Relaxed structures from a DFT study of the reaction Hf(NMe2)4 → Hf(NMe2)3* + NMe2* (dissociative adsorption) on bare hexagonal La2O3(0001)

They can include metastable forms and reference structures, such as a clean host or a free molecule. Learned potentials proposed many of the starting structures, and made any amorphous part.

A slab (C8H24HfLa36N4O54), relaxed in r2SCAN+rVV10 with the first 45 atoms held:
127
Lattice="11.7859 0 0 -5.893 10.2069 0 0 0 30" pbc="T T F"
O 1.963 1.134 6
O 5.892 1.134 6
O 9.82 1.134 6
O -0.001 4.536 6
O 3.927 4.536 6
O 7.856 4.536 6
O -1.966 7.938 6
O 1.963 7.938 6
O 5.892 7.938 6
La -0.001 2.267 6.603
La 3.928 2.267 6.603
La 7.856 2.267 6.603
La -1.965 5.67 6.603
La 1.963 5.67 6.603
La 5.892 5.67 6.603
La -3.93 9.072 6.603
La -0.001 9.072 6.603
La 3.928 9.072 6.603
O 3.926 0 8.106
O 7.855 0 8.106
O 11.784 0 8.106
O 1.962 3.402 8.106
O 5.891 3.402 8.106
O 9.82 3.402 8.106
O -0.002 6.805 8.106
O 3.926 6.805 8.106
O 7.855 6.805 8.106
La 1.96 1.131 9.585
La 5.888 1.131 9.585
La 9.817 1.131 9.585
La -0.005 4.533 9.585
La 3.924 4.533 9.585
La 7.853 4.533 9.585
La -1.969 7.936 9.585
La 1.96 7.936 9.585
La 5.888 7.936 9.585
O -0.004 2.265 10.241
O 3.924 2.265 10.241
O 7.853 2.265 10.241
O -1.968 5.668 10.241
O 1.96 5.668 10.241
O 5.889 5.668 10.241
O -3.933 9.07 10.241
O -0.004 9.07 10.241
O 3.924 9.07 10.241
O 1.943 1.109 11.928
O 5.908 1.066 11.986
O 9.842 1.2 12.033
O -1.956 7.947 11.962
O 0.013 4.55 12.107
O 7.848 4.554 12.089
O 1.918 7.93 12.062
O 5.864 7.895 12.086
O 3.935 4.599 12.271
La 0.07 2.24 12.723
La 3.911 2.163 12.682
La 7.833 2.227 12.685
La -1.957 5.727 12.703
La 1.905 5.703 12.749
La 5.955 5.672 12.706
La -3.921 9.092 12.669
La -0.051 9.058 12.704
La 3.891 9.145 12.707
O 2.109 2.974 14.139
O 0.015 0.03 14.186
O 5.891 3.045 14.153
O -0.2 6.93 14.207
O -3.773 7.028 14.174
O -2.134 10.145 14.173
O 7.959 0.135 14.271
O 9.765 3.471 14.302
O 3.836 7.571 14.495
O 2.008 5.545 15.284
La 3.941 4.291 15.428
O 5.866 5.551 15.456
La 5.931 7.875 15.481
La 9.889 1.244 15.711
La 7.934 4.467 15.653
La 1.759 7.817 15.725
La 1.971 1.168 15.849
La 5.99 1.187 15.762
La -0.104 4.658 15.813
La -2.029 7.978 15.757
O -0.071 9.166 16.183
O -0.002 2.402 16.285
O 3.98 2.273 16.41
O -2.083 5.71 16.359
O 7.936 2.306 16.461
O -4.06 9.005 16.704
O 4.844 9.674 17.084
H 2.006 4.826 17.697
N 0.807 6.567 17.684
H 6.857 5.276 18.134
H 4.576 5.716 18.079
H -3.724 6.594 18.116
N 6.051 7.231 18.107
H 3.948 7.384 18.208
H -0.461 8.158 18.22
C 1.291 5.374 18.33
Hf 6.298 9.385 18.31
H -2.332 9.806 18.417
C 7.082 6.3 18.502
C 4.761 6.717 18.52
N 1.831 0.791 18.585
H 0.48 4.657 18.599
C -0.137 7.186 18.604
H 3.882 1.306 18.764
H -1.029 6.555 18.78
C 3.197 0.471 18.972
H 0.375 2.244 19.015
H 2.044 2.834 19.087
C 1.392 1.975 19.307
H 1.814 5.564 19.283
H 7.169 6.192 19.596
H 4.669 6.593 19.61
H 0.31 7.375 19.594
H 3.473 9.496 19.583
H 3.287 0.238 20.046
N 5.479 9.543 20.203
H 1.41 1.832 20.398
C 4.063 9.525 20.503
H 9.651 0.215 21.065
H 3.776 8.654 21.115
H -4.454 9.623 21.193
C -5.526 9.6 21.418
H 0.14 0.291 22.014
H 6.077 8.731 22.069
